Relaxed surfaces of GaAs (P63mc)

Miller indices refer to the conventional cell with roughly a = 4.0 Å, c = 6.6 Å. A slab's termination, or an adsorbate's site, needn't be the most stable one. Unless it was free, the lattice is the bulk crystal's, which may come from another functional.

A (10-10) slab (10 As and 10 Ga atoms), relaxed in r2SCAN+rVV10:
20
Lattice="3.9786 0 0 0 6.5647 0 0 0 28.8706" pbc="T T F"
As 1.989 2.549 6.718
Ga 1.989 0.328 7.481
Ga 0 3.145 8.027
As 0 5.664 8.111
As 0 2.428 10.39
Ga 0 6.539 10.445
Ga 1.989 3.233 11.547
As 1.989 5.692 11.577
As 1.989 2.419 13.853
Ga 1.989 6.532 13.873
Ga 0 3.25 14.998
As 0 5.701 15.017
As 0 2.409 17.294
Ga 0 6.516 17.324
Ga 1.989 3.256 18.426
As 1.989 5.71 18.481
As 1.989 2.382 20.76
Ga 1.989 6.427 20.843
Ga 0 3.61 21.389
As 0 5.832 22.152

A (11-20) slab (14 As and 14 Ga atoms), relaxed in r2SCAN+rVV10:
28
Lattice="6.5647 0 0 0 6.8911 0 0 0 25.8757" pbc="T T F"
As 2.47 1.267 6.762
As 5.752 5.624 6.762
Ga 0.216 0.793 7.421
Ga 3.498 6.098 7.421
Ga 3.223 2.252 8.882
Ga 6.505 4.639 8.882
As 5.691 2.319 8.954
As 2.409 4.572 8.954
As 2.415 1.154 10.934
As 5.697 5.737 10.934
Ga 6.521 1.152 10.959
Ga 3.239 5.739 10.959
Ga 3.237 2.285 12.938
As 5.69 2.307 12.938
As 2.408 4.584 12.938
Ga 6.52 4.606 12.938
As 2.415 1.154 14.942
Ga 6.521 1.152 14.916
Ga 3.239 5.739 14.916
As 5.697 5.737 14.942
As 5.691 2.319 16.921
As 2.409 4.572 16.921
Ga 3.223 2.252 16.994
Ga 6.505 4.639 16.994
Ga 0.216 0.793 18.455
Ga 3.498 6.098 18.455
As 2.47 1.267 19.113
As 5.752 5.624 19.113

A (21-30) slab (16 As and 16 Ga atoms), relaxed in r2SCAN+rVV10:
32
Lattice="6.5647 0 0 0 10.5263 0 0 0 23.4901" pbc="T T F"
As 2.467 8.363 6.758
As 5.736 5.872 7.247
Ga 0.227 8.002 7.503
Ga 3.482 6.471 7.804
As 2.506 1.582 7.996
Ga 3.131 9.826 8.632
Ga 0.277 1.335 8.731
As 5.637 9.773 8.699
Ga 6.498 5.298 9.509
As 2.4 5.219 9.574
Ga 3.198 2.906 9.92
As 5.67 3.025 9.988
As 2.388 9.016 10.849
Ga 6.489 9.012 10.917
As 5.682 6.742 11.33
Ga 3.219 6.75 11.313
As 2.399 2.28 12.16
Ga 6.502 2.272 12.177
Ga 3.206 0.011 12.573
As 5.671 0.007 12.641
As 2.388 5.997 13.502
Ga 6.481 6.117 13.57
As 5.683 3.803 13.916
Ga 3.215 3.725 13.981
Ga 3.559 7.688 14.759
As 2.355 9.776 14.792
Ga 6.413 9.723 14.858
As 5.788 7.44 15.494
Ga 0.2 2.552 15.686
Ga 3.51 1.02 15.987
As 2.454 3.151 16.243
As 5.749 0.659 16.732

A (10-13) slab (28 As and 28 Ga atoms), relaxed in r2SCAN+rVV10 with the first 24 atoms held:
56
Lattice="7.9571 0 0 1.9893 12.245 0 0 0 25.5548" pbc="T T F"
Ga 1.989 6.249 10.664
Ga 5.968 6.249 10.664
As 3.979 10.473 10.888
As 7.957 10.473 10.888
Ga 1.989 11.887 10.972
Ga 5.968 11.887 10.972
As 1.989 3.866 11.196
As 5.968 3.866 11.196
Ga 3.979 3.341 12.512
Ga 7.957 3.341 12.512
As 1.989 7.564 12.735
As 5.968 7.564 12.735
Ga 3.979 8.978 12.819
Ga 7.957 8.978 12.819
As 3.979 0.957 13.043
As 7.957 0.957 13.043
Ga 1.989 0.432 14.359
Ga 5.968 0.432 14.359
As 3.979 4.656 14.583
As 7.957 4.656 14.583
Ga 1.989 6.07 14.667
Ga 5.968 6.07 14.667
As 3.979 10.294 14.89
As 7.957 10.294 14.89
As 2.002 3.927 6.954
As 5.954 3.907 6.977
As 2.016 9.462 7.266
As 5.941 9.462 7.265
Ga 6.719 11.676 7.527
Ga 9.195 11.676 7.528
Ga 7.951 5.035 7.709
Ga 3.983 5.073 7.746
Ga 7.957 9.156 8.684
Ga 3.979 9.287 8.694
As 3.973 1.166 9.048
As 7.963 1.166 9.047
Ga 1.99 2.602 9.025
Ga 5.968 2.594 9.08
As 3.979 6.849 9.382
As 7.957 6.791 9.383
Ga 1.989 9.832 16.3
Ga 5.968 9.955 16.265
As 5.969 1.732 16.388
As 1.989 1.886 16.478
Ga 4.064 3.223 16.591
Ga 7.872 3.224 16.59
As 5.967 7.531 16.677
As 1.989 7.316 16.844
Ga 4.1 6.375 17.642
Ga 7.834 6.375 17.64
Ga 7.964 12.105 17.897
Ga 3.975 12.179 17.886
As 2.01 10.917 18.526
As 5.95 10.937 18.53
As 4.705 4.345 18.742
As 7.231 4.345 18.742
